Relaxed surfaces of ScHf5N5 (C2/m)

Miller indices refer to the conventional cell with roughly a = 10.0 Å, b = 4.5 Å, c = 6.3 Å, beta = 108.7°. A slab's termination, or an adsorbate's site, needn't be the most stable one. Unless it was free, the lattice is the bulk crystal's, which may come from another functional.

A (010) slab (25 Hf, 25 N and 5 Sc atoms), relaxed in LDA:
55
Lattice="6.2917 0 0 -3.1065 9.4409 0 0 0 23.9203" pbc="T T F"
N 4.718 1.61 7.424
N 1.593 4.72 7.434
N -1.533 7.831 7.424
N 1.586 1.601 7.454
N 1.599 7.84 7.454
Sc 0 0 7.554
Hf 3.146 0 7.556
Hf 0.061 3.093 7.594
Hf 3.115 3.089 7.611
Hf 3.125 6.348 7.594
Hf 0.07 6.352 7.611
N 0 0 9.727
Hf 1.57 1.578 9.739
Hf 4.746 1.574 9.748
N 0.024 3.116 9.727
N 3.154 3.155 9.734
Hf -1.553 4.72 9.732
N 0.031 6.286 9.734
N 3.161 6.325 9.727
Hf -1.561 7.867 9.748
Hf 1.615 7.863 9.739
Sc 1.593 4.72 9.757
Sc 0 0 11.96
Hf 3.146 0 11.96
N 1.575 1.581 11.96
N 4.728 1.561 11.96
Hf 0.037 3.104 11.96
Hf 3.126 3.114 11.96
N 1.593 4.72 11.96
Hf 0.059 6.326 11.96
Hf 3.148 6.337 11.96
N -1.543 7.88 11.96
N 1.61 7.86 11.96
N 0 0 14.194
Hf 1.57 1.578 14.182
Hf 4.746 1.574 14.172
N 0.024 3.116 14.194
N 3.154 3.155 14.186
Hf -1.553 4.72 14.188
Sc 1.593 4.72 14.163
N 0.031 6.286 14.186
N 3.161 6.325 14.194
Hf -1.561 7.867 14.172
Hf 1.615 7.863 14.182
Hf 0.061 3.093 16.326
Hf 3.115 3.089 16.31
Hf 3.125 6.348 16.326
Hf 0.07 6.352 16.31
Sc 0 0 16.366
Hf 3.146 0 16.364
N 1.586 1.601 16.467
N 4.718 1.61 16.496
N 1.593 4.72 16.486
N -1.533 7.831 16.496
N 1.599 7.84 16.467

A (20-1) slab (15 Hf, 15 N and 3 Sc atoms), relaxed in LDA with the first 11 atoms held:
33
Lattice="4.4602 0 0 2.2301 6.6607 0 0 0 26.2019" pbc="T T F"
N 2.23 2.231 11.963
Hf 4.46 2.259 11.959
Hf 2.23 4.397 11.972
N 4.46 4.425 11.969
Hf 4.46 6.658 11.966
Hf 4.46 4.434 14.147
Hf 0 0 14.243
N 2.23 0.002 14.194
Sc 2.23 2.217 14.195
N 4.46 2.217 14.195
N 2.23 4.432 14.196
N 4.46 0.002 7.468
N 4.46 4.441 7.464
Hf 4.46 2.234 7.598
Hf 2.23 4.514 7.613
Hf 4.46 6.599 7.61
N 4.46 2.234 9.713
N 2.23 4.436 9.723
Hf 2.23 6.657 9.715
N 4.46 6.655 9.722
Hf 2.23 2.225 9.782
Sc 4.46 4.448 9.78
Hf 2.23 0.014 16.409
N 4.46 0.016 16.434
Hf 4.46 2.176 16.412
Hf 2.23 4.447 16.411
N 2.23 2.198 16.45
Hf 2.23 2.223 18.565
Hf 4.46 4.456 18.6
Sc 2.23 6.649 18.593
N 2.23 0.004 18.692
N 4.46 2.24 18.703
N 2.23 4.413 18.725

A (201) slab (40 Hf, 40 N and 8 Sc atoms), relaxed in LDA:
88
Lattice="8.9203 0 0 -2.2301 9.1894 0 0 0 27.9278" pbc="T T F"
Hf -0.004 2.988 7.603
N 0 4.931 7.978
N 4.458 5.054 8.082
Hf 2.33 5.012 8.181
Hf 6.588 5.016 8.181
N 2.225 7.055 8.547
N 6.696 7.064 8.54
Hf 0.003 7.039 8.71
Hf 4.457 7.121 8.7
N 2.244 0.006 9.104
N 6.676 0.032 9.091
Sc -2.21 9.135 9.169
Sc 2.213 9.148 9.191
Hf 2.267 2.095 9.64
Hf 6.649 2.103 9.644
N -0.002 2.194 9.573
N 4.458 2.133 9.686
Hf 4.459 4.232 10.144
Hf 0.001 4.334 10.211
N 2.25 4.332 10.169
N 6.67 4.334 10.17
Hf 2.223 6.519 10.79
Hf 6.698 6.527 10.779
Hf 0.001 8.695 11.32
N 2.229 8.672 11.275
Hf 4.457 8.69 11.316
N 6.69 8.687 11.266
Hf 0 1.667 11.707
N 2.225 1.646 11.753
Hf 4.459 1.62 11.814
N 6.694 1.645 11.752
Sc 2.238 3.798 12.32
N 4.461 3.791 12.33
Sc 6.682 3.798 12.317
N -0.001 3.802 12.352
N 2.233 5.949 12.934
Hf 0.001 5.956 12.93
Hf 4.458 5.95 12.924
N 6.686 5.956 12.926
Hf 2.228 8.09 13.424
Hf 6.691 8.088 13.417
N -0.01 8.123 13.465
N 4.469 8.117 13.463
Hf 2.22 1.096 13.969
Hf 6.7 1.088 13.959
Hf -0.001 3.286 14.511
N 2.221 3.257 14.465
Hf 4.462 3.283 14.504
N 6.7 3.251 14.463
N 0.004 5.418 15.001
Hf 2.232 5.424 15.004
N 4.457 5.425 14.994
Hf 6.689 5.418 14.997
Sc 0.008 7.575 15.611
N 2.229 7.582 15.598
Sc 4.452 7.575 15.607
N 6.691 7.572 15.575
Hf 4.462 0.564 16.114
Hf 0 0.517 16.221
N 2.226 0.539 16.175
N 6.695 0.538 16.175
Hf 2.233 2.684 16.611
Hf 6.69 2.679 16.608
N 0.001 2.686 16.662
N 4.461 2.702 16.652
Hf -0.008 4.847 17.149
Hf 4.468 4.855 17.138
Hf 6.689 7.04 17.716
N 0.021 7.039 17.758
N 4.441 7.042 17.759
Hf 2.231 7.142 17.784
N 4.463 0.051 18.242
Hf 2.271 0.081 18.284
Hf 6.653 0.089 18.288
N -2.228 9.179 18.355
Sc 4.477 2.226 18.737
Sc -0.02 2.238 18.759
N 2.244 2.153 18.837
N 6.677 2.178 18.824
Hf 2.233 4.253 19.228
Hf 6.687 4.335 19.218
N -0.006 4.31 19.388
N 4.465 4.318 19.381
Hf 0.102 6.357 19.747
Hf 4.36 6.362 19.747
N 2.233 6.32 19.846
N 6.69 6.442 19.95
Hf 6.694 8.385 20.325
